Relaxed surfaces of Sm2IrAg (P21/m)

Miller indices refer to the conventional cell with roughly a = 5.8 Å, b = 4.4 Å, c = 7.9 Å, beta = 110.9°. A slab's termination, or an adsorbate's site, needn't be the most stable one. Unless it was free, the lattice is the bulk crystal's, which may come from another functional.

A (001) slab (2 Ag, 2 Ir and 4 Sm atoms), relaxed in RPBE:
8
Lattice="4.5422 0 0 0 5.9362 0 0 0 22.5346" pbc="T T F"
Ag 1.136 5.178 7.716
Sm 1.136 2.265 9.203
Sm 3.407 5.128 10.06
Ir 3.407 1.994 10.894
Ir 1.136 3.942 11.64
Sm 1.136 0.808 12.474
Sm 3.407 3.671 13.332
Ag 3.407 0.758 14.819

A (001) slab with H added as an adsorbate (4 Ag, 1 H, 4 Ir and 8 Sm atoms), relaxed in RPBE with the first 8 atoms held:
17
Lattice="4.5422 5.9362 0 -4.5422 5.9362 0 0 0 22.5346" pbc="T T F"
Ag -3.407 5.178 6.466
Ag 1.136 5.178 6.466
Sm 1.136 2.265 7.953
Sm 1.136 8.201 7.953
Sm -1.136 5.128 8.81
Sm 3.407 5.128 8.81
Ir -1.136 1.994 9.644
Ir -1.136 7.93 9.644
Ir 1.136 3.989 10.266
Ir 1.136 9.827 10.409
Sm 1.136 6.773 11.193
Sm -3.407 6.668 11.283
Sm -0.957 3.589 12.113
Sm -1.314 9.525 12.113
H 1.136 2.508 12.875
Ag -1.006 6.565 13.563
Ag 3.277 6.565 13.563

A (001) slab with H added as an adsorbate (4 Ag, 1 H, 4 Ir and 8 Sm atoms), relaxed in RPBE with the first 8 atoms held:
17
Lattice="4.5422 5.9362 0 -4.5422 5.9362 0 0 0 22.5346" pbc="T T F"
Ag -3.407 5.178 6.466
Ag 1.136 5.178 6.466
Sm 1.136 2.265 7.953
Sm 1.136 8.201 7.953
Sm -1.136 5.128 8.81
Sm 3.407 5.128 8.81
Ir -1.136 1.994 9.644
Ir -1.136 7.93 9.644
Ir 1.136 9.845 10.241
Ir 1.136 3.904 10.426
Sm 1.136 6.687 11.206
Sm -3.407 6.744 11.287
Sm -1.302 3.753 12.129
Sm -0.97 9.689 12.129
H -3.407 4.884 12.899
Ag -1.044 6.777 13.564
Ag 3.315 6.777 13.564
